Relaxed surfaces of Mo2Se4Te3Li5Na (P312)

Miller indices refer to the conventional cell with roughly a = 7.1 Å, c = 14.8 Å. A slab's termination, or an adsorbate's site, needn't be the most stable one. Unless it was free, the lattice is the bulk crystal's, which may come from another functional.

A (0001) slab (10 Li, 4 Mo, 2 Na, 8 Se and 6 Te atoms), relaxed in r2SCAN+rVV10 with the first 6 atoms held:
30
Lattice="7.1199 0 0 -3.5599 6.166 0 0 0 27.088" pbc="T T F"
Na 0 4.111 13.586
Li 0 0 14.094
Li 3.56 2.055 14.205
Se 2.338 0.048 14.879
Se 5.909 2 14.879
Se 2.433 4.118 14.879
Te 3.568 0.01 7.39
Te 1.785 3.071 7.39
Te 5.327 3.085 7.39
Se 0 0 7.541
Mo 1.708 0.975 9.16
Mo 5.421 0.991 9.16
Mo 0 4.111 9.159
Mo 3.551 4.199 9.16
Se 0 0 10.794
Te 3.573 0.019 10.928
Te 1.79 3.062 10.928
Te 5.317 3.085 10.928
Li 1.16 2.086 15.786
Li -2.333 4.119 15.786
Li 1.174 6.128 15.786
Li -1.164 2.092 17.466
Li 2.33 4.112 17.466
Li -1.167 6.128 17.466
Se 4.769 0.04 18.388
Se 1.21 2.016 18.388
Se 4.7 4.11 18.388
Li 0 0 19.036
Li 3.56 2.055 19.034
Na 0 4.111 19.713

A (2-1-11) slab (40 Li, 16 Mo, 8 Na, 32 Se and 24 Te atoms), relaxed in r2SCAN+rVV10 with the first 54 atoms held:
120
Lattice="12.332 0 0 6.166 15.3284 0 0 0 29.5196" pbc="T T F"
Li 14.387 7.131 11.861
Li 6.166 7.239 11.887
Na 10.277 7.733 12.005
Li 8.25 3.68 12.229
Li 12.294 3.676 12.244
Li 4.12 3.665 12.293
Te 12.352 10.304 12.613
Se 6.166 10.431 12.649
Se 4.118 6.214 12.801
Se 8.166 6.195 12.882
Se 12.38 6.192 12.893
Mo 10.277 12.021 13.028
Mo 16.537 12.021 13.028
Se 2 2.519 13.175
Se 6.214 2.522 13.164
Se 10.284 2.5 13.256
Se 6.166 13.612 13.408
Te 12.352 13.739 13.444
Li 2.084 5.034 13.828
Li 6.128 5.038 13.813
Li 10.286 5.049 13.764
Na 4.111 0.981 14.052
Li 12.332 1.475 14.17
Li 8.221 1.583 14.196
Te 15.4 9.892 14.335
Te 9.244 9.884 14.369
Mo 7.146 11.627 14.68
Mo 13.312 11.589 14.84
Te 9.234 13.323 15.184
Te 15.41 13.331 15.151
Li 8.221 6.304 15.323
Li 12.332 6.412 15.349
Na 4.111 6.907 15.467
Li 6.128 2.85 15.707
Li 2.084 2.853 15.692
Li 10.286 2.838 15.755
Te 6.186 9.477 16.075
Se 12.332 9.604 16.111
Se 10.284 5.387 16.263
Se 14.332 5.368 16.344
Se 6.214 5.365 16.356
Mo 10.371 11.195 16.491
Mo 16.443 11.195 16.491
Se 8.166 1.693 16.638
Se 12.38 1.695 16.626
Se 4.118 1.673 16.719
Se 12.332 12.785 16.871
Te 6.186 12.912 16.907
Li 4.12 4.223 17.227
Li 8.25 4.207 17.29
Li 12.294 4.211 17.275
Na 10.277 0.154 17.515
Li 6.166 0.648 17.633
Li 2.055 0.756 17.659
Te 15.558 12.337 7.368
Te 15.347 14.95 8.257
Na 4.248 8.513 8.372
Se 12.014 11.205 8.665
Li 6.2 4.487 8.807
Li 10.314 4.508 8.767
Li 2.119 4.663 8.782
Li 8.281 8.175 8.776
Li 12.298 8.443 8.832
Se 10.322 7.024 9.201
Te 6.283 11.297 9.164
Mo 13.603 13.035 9.217
Se 6.279 6.988 9.346
Se 14.361 7.182 9.332
Se 8.239 3.24 9.575
Se 12.432 3.511 9.611
Se 11.917 14.757 9.632
Se 4.128 3.447 9.688
Mo 16.538 12.941 9.875
Te 6.255 14.623 10.077
Li 8.327 5.82 10.336
Li 4.144 5.935 10.281
Li 12.31 5.928 10.311
Na 10.451 1.856 10.553
Li 6.139 2.196 10.619
Li 2.072 2.435 10.651
Mo 11.379 12.556 10.684
Te 9.253 10.76 10.809
Te 15.659 10.509 10.86
Mo 7.142 12.394 11.44
Mo 13.942 12.405 11.439
Te 9.261 14.123 11.591
Te 15.552 14.397 11.957
Te 9.386 8.819 17.562
Te 15.427 9.093 17.929
Mo 7.776 10.811 18.08
Mo 13.308 10.822 18.08
Te 15.419 12.456 18.71
Te 9.493 12.707 18.66
Mo 5.213 10.66 18.836
Li 14.404 5.452 18.868
Li 6.139 5.691 18.9
Na 10.451 6.031 18.967
Li 4.144 1.952 19.238
Li 12.31 1.959 19.208
Li 8.327 2.068 19.184
Te 12.421 8.593 19.443
Mo 10.372 10.275 19.644
Se 4.128 4.44 19.832
Se 12.432 4.376 19.908
Se 8.239 4.647 19.944
Se 5.751 8.459 19.888
Se 2.029 0.706 20.188
Se 6.279 0.899 20.173
Se 10.322 0.864 20.318
Mo 7.437 10.181 20.302
Te 12.449 11.919 20.355
Li 2.119 3.224 20.737
Li 6.2 3.401 20.712
Li 6.132 14.773 20.688
Li 14.447 15.041 20.743
Li 10.314 3.38 20.753
Se 5.848 12.011 20.855
Na 10.414 14.703 21.148
Te 9.181 8.266 21.262
Te 9.392 10.879 22.152

A (2-1-13) slab (40 Li, 16 Mo, 8 Na, 32 Se and 24 Te atoms), relaxed in r2SCAN+rVV10 with the first 58 atoms held:
120
Lattice="12.332 0 0 6.166 18.3398 0 0 0 28.4781" pbc="T T F"
Te 12.352 4.468 11.758
Se 6.166 4.572 11.84
Li 8.25 14.746 11.796
Li 12.294 14.737 11.809
Li 16.452 14.708 11.849
Se 6.214 13.321 12.224
Se 14.332 13.314 12.234
Se 10.284 13.266 12.302
Te 3.068 8.366 12.386
Te 9.244 8.386 12.358
Na 4.111 11.558 12.465
Mo 4.205 5.901 12.792
Mo 10.277 5.901 12.792
Li 12.332 11.972 12.761
Li 8.221 12.062 12.826
Li 14.387 18.081 12.758
Li 6.166 18.171 12.823
Na 4.111 0.244 13.119
Te 3.068 3.437 13.198
Te 9.244 3.416 13.226
Se 16.45 16.877 13.282
Se 8.166 16.828 13.35
Se 12.38 16.821 13.36
Se 6.166 7.231 13.744
Li 10.286 15.434 13.735
Te 12.352 7.335 13.826
Li 6.128 15.405 13.775
Li 14.416 15.396 13.788
Mo 7.146 4.913 14.172
Mo 13.312 4.817 14.306
Te 6.186 2.395 14.652
Se 12.332 2.499 14.734
Li 10.286 12.635 14.743
Li 6.128 12.664 14.703
Li 14.416 12.673 14.69
Se 8.166 11.241 15.128
Se 12.38 11.248 15.118
Se 4.118 11.193 15.196
Te 3.078 6.313 15.252
Te 9.234 6.293 15.28
Na 10.277 9.485 15.359
Mo 4.111 3.828 15.686
Mo 10.371 3.828 15.686
Li 6.166 9.898 15.655
Li 14.387 9.989 15.72
Li 8.221 16.008 15.652
Li 12.332 16.098 15.717
Na 16.443 16.511 16.013
Te 3.078 1.343 16.12
Te 9.234 1.364 16.092
Se 10.284 14.804 16.176
Se 14.332 14.755 16.244
Se 6.214 14.748 16.254
Se 12.332 5.158 16.638
Li 16.452 13.361 16.629
Te 6.186 5.262 16.72
Li 8.25 13.323 16.682
Li 12.294 13.332 16.669
Te 3.173 8.445 7.703
Te 6.405 6.597 8.907
Li 6.164 16.92 8.975
Li 10.283 16.854 8.964
Li 14.386 16.945 8.966
Se 12.72 6.7 9.059
Te 15.792 10.614 9.326
Se 8.196 15.522 9.301
Se 12.365 15.525 9.309
Se 16.438 15.531 9.352
Na 10.285 13.661 9.5
Mo 13.899 8.678 9.941
Li 6.166 14.24 9.878
Li 14.385 14.266 9.898
Na 10.273 2.43 10.048
Li 2.078 1.878 10.07
Mo 4.39 7.985 10.093
Te 3.507 5.278 10.19
Te 9.464 5.83 10.193
Se 4.138 0.712 10.274
Li 6.152 2.031 10.259
Se 8.162 0.705 10.416
Se 12.378 0.675 10.414
Li 16.447 17.61 10.842
Se 12.108 10.019 10.908
Li 8.269 17.508 10.885
Li 12.287 17.527 10.868
Mo 11.463 7.632 10.973
Te 6.344 9.447 11.073
Mo 13.834 6.591 11.345
Mo 7.188 6.845 11.437
Mo 1.022 2.884 17.041
Mo 7.668 3.139 17.133
Te 0.178 0.282 17.405
Mo 5.297 2.098 17.505
Li 4.115 10.459 17.636
Li 12.287 10.543 17.611
Li 8.269 10.561 17.593
Se 12.108 18.051 17.57
Se 14.328 9.024 18.062
Se 6.212 9.054 18.064
Li 12.318 7.699 18.219
Se 10.304 9.018 18.204
Te 3.298 3.899 18.285
Te 9.673 4.451 18.288
Mo 10.556 1.745 18.385
Na 4.107 7.3 18.43
Li 8.244 7.852 18.408
Mo 7.733 1.052 18.537
Li 6.166 13.829 18.6
Li 14.385 13.803 18.58
Na 10.285 14.408 18.978
Se 16.438 12.539 19.126
Se 8.196 12.547 19.177
Se 12.365 12.545 19.169
Te 15.792 17.455 19.152
Se 6.554 3.03 19.419
Li 6.164 11.149 19.503
Li 14.386 11.125 19.512
Li 10.283 11.216 19.514
Te 12.571 3.133 19.571
Te 9.339 1.285 20.775

A (11-21) slab (40 Li, 16 Mo, 8 Na, 32 Se and 24 Te atoms), relaxed in r2SCAN+rVV10 with the first 58 atoms held:
120
Lattice="12.332 0 0 -6.166 15.3284 0 0 0 30.0853" pbc="T T F"
Te -3.088 14.028 12.01
Te 3.068 14.02 11.976
Li 2.055 5.717 12.144
Li 6.166 5.609 12.169
Na -2.055 5.115 12.287
Se 4.118 10.045 12.269
Se 0.048 10.067 12.362
Se 8.166 10.064 12.35
Se 6.166 2.418 12.932
Te 0.02 2.547 12.906
Li -0.038 7.529 12.919
Li 8.25 7.526 12.904
Li 4.12 7.541 12.968
Mo 4.205 0.827 13.311
Mo 10.277 0.827 13.311
Li -2.046 9.441 13.655
Li 2.084 9.456 13.719
Li 6.128 9.453 13.703
Te 6.186 14.435 13.716
Se 0 14.564 13.691
Se 2 6.918 14.272
Se 6.214 6.915 14.261
Na 4.111 11.867 14.335
Se -2.049 6.937 14.354
Li -4.111 11.265 14.479
Li 0 11.373 14.453
Te 3.078 2.954 14.613
Te 9.234 2.962 14.646
Mo 7.146 1.221 14.963
Mo 0.98 1.259 15.122
Te -3.098 14.846 15.439
Te 3.078 14.854 15.473
Li 0 6.436 15.632
Li 8.221 6.544 15.606
Se -2.049 10.872 15.732
Na 4.111 5.942 15.75
Se 2 10.891 15.813
Se 6.214 10.894 15.824
Se 0 3.244 16.394
Te 6.186 3.374 16.369
Li -2.046 8.368 16.43
Li 2.084 8.353 16.367
Li 6.128 8.356 16.382
Mo 4.111 1.654 16.774
Mo 10.371 1.654 16.774
Li 4.12 10.268 17.118
Se 0 0.063 17.154
Li -4.082 10.283 17.181
Li -0.038 10.279 17.166
Te 0.02 15.262 17.179
Se 0.048 7.742 17.724
Se 8.166 7.745 17.735
Se 4.118 7.764 17.816
Na -2.055 12.694 17.798
Li 2.055 12.092 17.942
Li 6.166 12.2 17.916
Te 3.068 3.789 18.109
Te 9.244 3.781 18.075
Li 8.163 9.483 7.584
Te 3.134 0.414 7.664
Li 0.05 9.715 7.656
Na 4.219 10.974 8.23
Te -2.665 13.078 8.242
Se -2.067 9.334 8.667
Se 6.179 9.137 8.766
Se 2.069 9.329 8.789
Te 6.398 1.662 9.47
Li 6.137 6.701 9.473
Li 2.091 6.825 9.462
Se 0.385 1.459 9.553
Li -2.063 6.774 9.561
Mo -4.589 14.621 9.625
Se 5.902 13.023 9.944
Mo -1.753 15.181 9.998
Li 4.129 8.574 10.188
Li 0.005 8.67 10.245
Li 8.209 8.629 10.256
Te 0.233 13.541 10.272
Se 8.181 6.104 10.712
Se 0.047 6.17 10.676
Se 4.103 6.094 10.78
Te 9.476 1.871 10.929
Li 6.181 10.489 10.944
Na -2.046 11.093 10.903
Li 2.049 10.486 11.009
Mo 5.287 15.204 10.967
Te 3.51 2.33 11.103
Mo 7.185 0.479 11.695
Mo 1.458 0.705 11.717
Mo 7.624 1.775 18.368
Mo 1.019 2.001 18.39
Te 9.676 0.151 18.982
Mo 5.287 2.604 19.118
Li 2.049 7.323 19.077
Li 6.181 7.319 19.141
Te 3.31 0.61 19.157
Na -2.046 6.716 19.183
Se 4.103 11.715 19.305
Se 0.047 11.638 19.409
Se -4.151 11.705 19.374
Te 0.233 4.268 19.814
Li 0.005 9.139 19.84
Li 8.209 9.18 19.829
Li 4.129 9.235 19.897
Mo 10.579 2.628 20.088
Se 5.902 4.786 20.141
Se 6.551 1.021 20.532
Mo 7.743 3.188 20.46
Li -2.063 11.034 20.524
Te 0.232 0.818 20.615
Li 2.091 10.984 20.623
Li 6.137 11.108 20.612
Se 2.069 8.48 21.297
Se 6.179 8.671 21.32
Se -2.067 8.475 21.418
Te 9.667 4.731 21.843
Na 4.219 6.835 21.855
Te 9.3 2.067 22.421
Li 0.05 8.094 22.429
Li 8.163 8.326 22.502

A (11-20) slab (30 Li, 12 Mo, 6 Na, 24 Se and 18 Te atoms), relaxed in r2SCAN+rVV10 with the first 36 atoms held:
90
Lattice="12.332 0 0 0 14.9093 0 0 0 27.2999" pbc="T T F"
Se 0.048 5.701 11.548
Li 4.12 8.299 11.545
Se 4.118 5.701 11.643
Se 8.166 5.701 11.559
Li 8.25 8.299 11.61
Li 12.294 8.299 11.595
Mo 4.205 0 12.77
Mo 10.277 0 12.77
Se 6.166 1.635 12.77
Te 0.02 1.767 12.775
Na 10.277 4.409 12.77
Li 6.166 4.917 12.77
Li 2.055 5.028 12.77
Li 2.055 9.882 12.77
Li 6.166 9.993 12.77
Na 10.277 10.501 12.77
Te 0.02 13.142 12.764
Se 6.166 13.274 12.77
Li 8.25 6.61 13.93
Li 12.294 6.61 13.945
Se 4.118 9.208 13.897
Li 4.12 6.61 13.995
Se 0.048 9.208 13.992
Se 8.166 9.208 13.98
Mo 7.146 0 14.468
Te 3.078 1.767 14.53
Te 3.068 13.142 14.535
Mo 0.98 0 14.632
Te 9.234 1.767 14.564
Te 9.244 13.142 14.57
Se 2 5.701 15.119
Se 6.214 5.701 15.108
Li 10.286 8.299 15.105
Se 10.284 5.701 15.203
Li 2.084 8.299 15.17
Li 6.128 8.299 15.155
Te 3.705 13.526 7.138
Te 2.994 1.211 7.403
Se 12.199 12.514 8.806
Mo 1.59 14.264 8.864
Na 4.146 10.321 9.05
Te 6.322 1.747 9.239
Te 6.327 13.115 9.324
Se 0.323 1.387 9.406
Li 12.308 9.983 9.352
Mo 4.282 0.078 9.535
Li 8.257 10.066 9.484
Se 10.279 9.062 10.228
Se 6.219 9.149 10.343
Se 2.027 9.161 10.326
Mo 11.453 14.343 10.308
Li 2.071 6.629 10.469
Li 6.154 6.597 10.47
Li 10.269 6.554 10.494
Te 9.488 1.422 10.596
Te 3.173 12.946 10.926
Te 9.186 12.959 11.085
Mo 7.187 14.861 11.111
Mo 1.554 0.137 11.244
Te 3.345 2.085 11.173
Mo 11.103 0.23 15.69
Mo 4.256 0.142 16.286
Na 4.133 4.326 16.288
Li 8.224 4.913 16.329
Te 6.177 13.116 16.255
Li -0.001 4.869 16.404
Li 0.012 9.91 16.421
Li 8.194 9.858 16.425
Na 4.191 10.497 16.415
Te 6.35 1.714 16.46
Se 0.183 13.247 16.458
Mo 1.262 0.527 17.001
Se 11.7 2.063 17.279
Li 6.171 6.513 17.498
Li 2.051 6.581 17.492
Li 10.297 6.608 17.579
Se 10.272 9.159 17.6
Se 6.212 9.018 17.683
Se 2.047 9.158 17.666
Te 3.057 13.924 18.44
Te 3.319 1.764 18.469
Li 4.109 8.175 18.633
Li 8.268 8.132 18.725
Li 12.313 8.265 18.731
Se 8.225 5.554 18.765
Se 0.027 5.741 18.826
Se 4.095 5.517 18.873
Na 10.368 3.912 19.236
Li 6.205 4.895 19.772
Li 2.005 5.139 19.915

A (11-20) slab (50 Li, 20 Mo, 10 Na, 40 Se and 30 Te atoms), relaxed in r2SCAN+rVV10 with the first 36 atoms held:
150
Lattice="12.332 0 0 0 14.9093 0 0 0 34.4198" pbc="T T F"
Se 2 5.701 15.119
Se 6.214 5.701 15.108
Li 10.286 8.299 15.105
Se 10.284 5.701 15.203
Li 2.084 8.299 15.17
Li 6.128 8.299 15.155
Mo 4.111 0 16.33
Mo 10.371 0 16.33
Se 0 1.635 16.33
Te 6.186 1.767 16.335
Na 4.111 4.409 16.33
Li 0 4.917 16.33
Li 8.221 5.028 16.33
Li 8.221 9.882 16.33
Li 0 9.993 16.33
Na 4.111 10.501 16.33
Te 6.186 13.142 16.324
Se 0 13.274 16.33
Li 2.084 6.61 17.49
Li 6.128 6.61 17.505
Se 2 9.208 17.54
Se 10.284 9.208 17.457
Li 10.286 6.61 17.555
Se 6.214 9.208 17.552
Mo 0.98 0 18.028
Te 3.068 1.767 18.124
Te 9.244 1.767 18.09
Te 3.078 13.142 18.13
Te 9.234 13.142 18.095
Mo 7.146 0 18.192
Se 0.048 5.701 18.668
Se 8.166 5.701 18.679
Li 4.12 8.299 18.665
Li 8.25 8.299 18.73
Li 12.294 8.299 18.714
Se 4.118 5.701 18.763
Te 3.63 13.857 7.152
Te 2.941 1.53 7.539
Se 12.16 12.767 8.817
Mo 1.538 14.533 8.946
Na 4.207 10.481 9.096
Te 6.368 1.867 9.332
Li 12.312 10.152 9.331
Te 6.238 13.199 9.34
Li 8.289 10.046 9.385
Mo 4.288 0.271 9.562
Se 0.24 1.615 9.57
Se 10.314 9.041 10.085
Se 2.04 9.253 10.233
Li 10.294 6.529 10.341
Li 6.195 6.627 10.332
Li 2.085 6.707 10.319
Se 6.264 9.164 10.27
Mo 11.396 14.519 10.405
Te 9.415 1.503 10.822
Te 3.108 13.156 10.903
Te 9.165 13.027 11.123
Mo 7.144 14.88 11.189
Te 3.383 2.248 11.255
Mo 1.492 0.365 11.362
Se 0.082 5.711 11.375
Se 8.188 5.662 11.402
Se 4.135 5.787 11.45
Li 4.149 8.356 11.449
Li 8.295 8.213 11.524
Li 12.309 8.263 11.484
Na 10.263 10.406 12.586
Te 0.044 13.243 12.643
Na 10.293 4.412 12.676
Li 6.183 4.938 12.679
Li 2.066 5.094 12.686
Li 2.059 9.883 12.662
Li 6.204 9.986 12.667
Mo 4.27 0.102 12.75
Se 6.278 1.661 12.867
Se 6.152 13.284 12.87
Te 12.255 1.903 13.006
Mo 10.181 14.905 12.962
Li 8.259 6.574 13.844
Se 4.128 9.218 13.838
Li 4.133 6.625 13.905
Li 12.287 6.601 13.85
Se 0.051 9.218 13.929
Se 8.175 9.164 13.931
Te 3.064 13.204 14.486
Mo 7.219 14.899 14.54
Te 3.077 1.775 14.574
Te 9.226 1.838 14.646
Mo 0.948 0.042 14.658
Te 9.257 13.056 14.653
Te 12.307 13.002 19.687
Se 6.224 13.247 19.834
Mo 10.223 14.903 19.784
Se 6.155 1.661 19.864
Na 10.271 4.423 19.949
Li 6.178 4.86 19.897
Li 2.054 5.028 19.926
Li 2.06 9.845 19.95
Mo 4.273 14.873 19.925
Te 0.024 1.713 20.008
Li 6.19 9.965 19.953
Na 10.264 10.503 19.967
Li 4.146 6.597 21.137
Li 8.288 6.617 21.093
Li 12.309 6.631 21.121
Se 4.144 9.156 21.106
Se 0.06 9.204 21.241
Se 8.178 9.203 21.238
Mo 1.419 14.626 21.352
Mo 7.154 14.904 21.497
Te 9.159 1.872 21.579
Te 3.48 12.922 21.65
Te 3.043 1.851 21.701
Te 9.443 13.386 21.895
Mo 11.396 0.414 22.312
Se 6.244 5.65 22.265
Se 2.04 5.706 22.308
Se 10.32 5.722 22.423
Li 6.156 8.25 22.444
Li 10.294 8.31 22.439
Li 2.13 8.316 22.457
Se 0.315 13.401 23.244
Mo 4.38 0.139 23.303
Te 6.404 13.207 23.423
Te 6.365 1.81 23.456
Na 4.15 4.355 23.489
Li 8.255 4.945 23.495
Li 0.054 4.948 23.567
Mo 1.539 0.582 23.747
Li 8.222 9.842 23.703
Li 0.03 9.873 23.682
Na 4.27 10.429 23.666
Se 12.062 2.245 23.853
Li 6.208 6.446 24.703
Li 2.09 6.553 24.715
Li 10.335 6.591 24.815
Se 6.252 8.949 24.94
Se 2.087 9.135 24.918
Se 10.299 9.134 24.891
Te 3.036 13.88 25.385
Te 3.453 1.685 25.52
Se 8.271 5.457 25.942
Li 4.144 8.122 25.879
Se 0.064 5.68 26.02
Li 8.304 8.051 25.966
Li 0.02 8.215 25.977
Na 10.44 3.758 26.083
Se 4.14 5.466 26.088
Li 6.255 4.838 26.981
Li 2.038 5.036 27.091

A (3-1-21) slab (50 Li, 20 Mo, 10 Na, 40 Se and 30 Te atoms), relaxed in r2SCAN+rVV10 with the first 61 atoms held:
150
Lattice="16.5221 0 0 -7.6705 17.2051 0 0 0 28.0814" pbc="T T F"
Li 3.914 8.104 11.723
Se 7.261 2.81 11.844
Mo 13.454 3.052 11.944
Li -0.165 8.765 11.936
Li 2.781 14.498 11.935
Se 3.125 3.298 12.032
Te 8.789 9.087 12.038
Mo 9.583 11.706 12.015
Te 12.635 0.454 12.054
Li -1.206 15.215 12.18
Li 5.427 4.427 12.462
Te -0.7 1.877 12.61
Na 0.91 4.825 12.625
Te -4.539 10.5 12.581
Se 1.16 16.187 12.642
Li 4.415 10.807 12.72
Se -3.047 16.816 12.884
Mo 11.92 6.085 13.007
Li 0.335 11.442 13.004
Mo 8.12 14.567 13.113
Li 6.989 0.643 13.191
Te 11.086 3.479 13.225
Se 7.376 12.128 13.227
Se 2.7 12.478 13.31
Li 3.003 1.339 13.488
Na 6.408 7.276 13.566
Se -1.518 13.127 13.559
Li 1.891 7.682 13.712
Se 10.328 13.443 13.732
Te 14.273 4.909 13.764
Li 0.846 14.102 14.025
Se 4.193 8.808 14.147
Li 7.383 3.292 14.238
Mo 10.386 9.05 14.247
Li -3.234 14.764 14.239
Mo 14.186 0.499 14.318
Se 0.057 9.296 14.334
Te 5.721 15.085 14.341
Te 9.567 6.452 14.356
Li 3.397 4.008 14.482
Li 2.359 10.425 14.765
Se 5.763 4.98 14.945
Te 12.754 7.875 14.913
Na -2.158 10.823 14.928
Te 8.915 16.498 14.883
Li 1.347 16.806 15.023
Se 1.555 5.609 15.186
Li 4.938 0.235 15.307
Mo 8.852 12.083 15.31
Mo 12.722 3.36 15.416
Se 11.978 0.921 15.529
Li 3.921 6.641 15.493
Te 8.018 9.477 15.528
Se 7.302 1.271 15.613
Li -0.065 7.337 15.791
Se 3.084 1.92 15.862
Na 3.339 13.274 15.869
Se 14.93 2.236 16.035
Li -1.177 13.68 16.015
Te 11.205 10.907 16.066
Li 5.448 2.895 16.328
Te 7.357 14.438 7.522
Te -6.299 15.922 8.008
Se 13.042 0.361 8.088
Li 2.818 16.339 8.325
Na 4.776 12.806 8.374
Li -1.441 16.464 8.35
Se 8.412 0.45 8.49
Se -0.215 1.991 8.537
Mo 7.735 16.879 8.691
Se 3.222 0.338 8.837
Li 0.348 12.938 9.044
Li 7.335 2.298 9.442
Se 2.608 14.074 9.403
Se 10.179 6.68 9.636
Li 1.226 8.881 9.571
Mo 14.125 1.838 9.709
Te 8.078 11.582 9.732
Se -1.472 14.425 9.665
Te 11.594 3.133 9.753
Mo 8.707 14.284 9.869
Te -1.819 4.564 10.033
Te -5.553 12.786 9.989
Li 6.56 8.5 10.119
Li 0.69 15.651 10.097
Li 1.896 1.995 10.193
Se 5.572 10.774 10.218
Se 0.121 10.81 10.414
Mo 12.199 5.629 10.558
Na -3.786 15.43 10.571
Li 3.409 5.454 10.7
Se 5.729 6.414 10.875
Li 2.241 12.057 10.874
Li 7.846 5.163 11.007
Te 6.272 14.428 11.039
Mo 7.465 16.766 10.983
Na 9.498 1.158 11.091
Se 1.669 7.153 11.139
Li -1.616 12.468 11.128
Li 4.93 1.669 11.517
Mo 11.186 8 11.475
Se -2.921 7.445 11.554
Te -6.619 16.016 11.591
Li 1.192 3.517 16.535
Te 10.202 3.616 16.522
Se 1.101 14.737 16.46
Mo 7.308 15.04 16.513
Mo 11.399 5.945 16.576
Li 4.315 9.305 16.656
Te 6.545 12.446 16.73
Li 0.267 9.993 16.814
Se -2.94 15.352 16.805
Mo 10.271 8.425 16.898
Te 13.846 5.168 17.186
Te 9.627 13.814 17.25
Li -0.597 16.414 17.159
Se 2.592 10.947 17.304
Li 6.263 5.945 17.368
Mo 13.497 0.791 17.513
Li 1.756 6.214 17.619
Se -1.537 11.631 17.593
Li -3.407 13.12 17.64
Na -5.15 16.872 17.614
Li 0.78 12.547 17.732
Te 5.015 15.457 17.913
Se 4.126 7.181 18.036
Na 8.388 1.809 18.058
Li 3.165 2.478 18.245
Se 8.459 7.431 18.202
Se -0.085 7.91 18.252
Te 8.191 16.905 18.308
Li -2.057 9.401 18.461
Mo 11.939 3.838 18.575
Li 2.276 8.855 18.584
Li 1.765 15.599 18.61
Mo 10.724 6.539 18.725
Se 11.793 8.81 18.799
Se 7.051 4.043 19.088
Se 1.443 4.072 19.138
Li -2.346 16.31 19.2
Te 11.518 1.24 19.434
Li 3.592 5.362 19.512
Te 14.044 2.407 19.622
Se 0.093 16.94 19.667
Na -0.694 5.775 19.86
Se 3.862 0.921 19.964
Te 9.471 4.462 20.016
Li 6.227 1.678 20.179
Li 1.995 2.211 20.619
Te 12.514 5.584 20.566

A (2-1-12) slab (40 Li, 16 Mo, 8 Na, 32 Se and 24 Te atoms), relaxed in r2SCAN+rVV10 with the first 53 atoms held:
120
Lattice="12.332 0 0 0 16.5221 0 0 0 29.368" pbc="T T F"
Li 0 14.823 11.91
Li 8.221 14.923 11.957
Te 9.244 11.222 12.141
Te 0.02 7.259 12.237
Te 3.068 11.207 12.172
Li 2.084 1.852 12.321
Li 6.128 1.859 12.306
Li 10.286 1.88 12.262
Se 6.166 7.376 12.299
Mo 4.205 8.852 13.003
Mo 10.277 8.852 13.003
Se 6.166 10.328 13.708
Li 6.128 15.844 13.7
Li 10.286 15.823 13.745
Li 2.084 15.851 13.686
Te 3.068 6.496 13.835
Te 0.02 10.444 13.77
Te 9.244 6.481 13.866
Li 8.221 2.781 14.049
Li 0 2.881 14.097
Na 4.111 3.339 14.316
Se 0.048 14.523 14.357
Se 4.118 14.482 14.443
Se 8.166 14.518 14.368
Mo 7.146 8.12 14.535
Mo 0.98 8.049 14.684
Se 10.284 1.687 14.776
Se 6.214 1.646 14.862
Se 2 1.651 14.851
Na 10.277 12.83 14.903
Li 6.166 13.289 15.122
Li 2.055 13.389 15.17
Te 6.186 5.725 15.449
Te 3.078 9.688 15.353
Te 9.234 9.673 15.384
Li 4.12 0.346 15.474
Li 8.25 0.318 15.533
Li 12.294 0.325 15.519
Se 0 5.842 15.511
Mo 4.111 7.318 16.216
Mo 10.371 7.318 16.216
Se 0 8.793 16.921
Li 8.25 14.317 16.898
Li 12.294 14.31 16.913
Te 9.234 4.962 17.047
Te 6.186 8.91 16.982
Li 4.12 14.289 16.957
Te 3.078 4.947 17.079
Li 2.055 1.247 17.262
Li 6.166 1.347 17.309
Na 10.277 1.805 17.528
Se 2 12.984 17.58
Se 6.214 12.989 17.57
Te 3.194 10.665 7.561
Te 3.307 13.077 8.933
Te 6.395 8.916 9.056
Se 0.397 9.011 9.169
Mo 1.544 11.126 9.733
Mo 4.397 10.536 9.976
Li 0.001 0.824 10.498
Li 4.141 0.842 10.509
Li 8.265 0.941 10.519
Te 3.526 7.853 10.521
Te 9.455 8.308 10.465
Se 12.067 12.579 10.457
Te 6.372 12.082 10.65
Mo 11.451 10.235 10.9
Li 2.062 4.319 10.976
Na 10.306 4.889 10.967
Se 2.078 15.984 10.985
Se 6.242 16.169 11.091
Li 6.147 4.521 11.196
Se 10.278 16.109 11.163
Se 4.123 3.222 11.429
Se 0.055 3.157 11.537
Mo 1.48 9.29 11.451
Mo 7.185 9.549 11.504
Se 8.172 3.265 11.568
Na 4.258 14.38 11.727
Mo 7.026 6.52 17.691
Mo 0.952 6.597 17.711
Se 10.278 12.919 17.7
Se 0.035 0.042 18.137
Se 4.118 0.154 18.064
Se 8.176 0.157 18.216
Na 4.099 11.262 18.224
Li 0.017 11.699 18.387
Li 8.209 11.793 18.442
Te 0.078 4.045 18.474
Se 6.332 4.213 18.679
Te 3.041 8.154 18.657
Te 9.107 7.912 18.848
Li 10.278 15.242 18.837
Li 2.105 15.256 18.855
Li 6.119 15.264 18.867
Mo 4.999 6.256 18.992
Mo 10.528 5.611 19.423
Mo 7.634 5.788 20.105
Te 0.15 7.258 20.212
Li 10.292 12.632 20.234
Li 2.119 12.734 20.174
Li 6.121 12.679 20.195
Li 12.328 16.1 20.614
Te 9.152 3.583 20.672
Li 8.232 16.082 20.664
Na 4.127 0.191 20.903
Se 8.166 11.248 20.894
Se 0.082 11.354 20.882
Se 5.861 7.154 21.145
Se 4.14 11.314 21.07
Li 6.135 9.962 21.332
Li 2.086 10.122 21.28
Na 10.359 9.648 21.352
Se 2.036 14.944 21.418
Se 6.208 14.909 21.421
Se 10.277 14.906 21.403
Li 0.013 13.623 21.995
Li 8.227 13.561 21.99
Li 4.116 13.673 21.994
Te 9.683 5.87 22.062
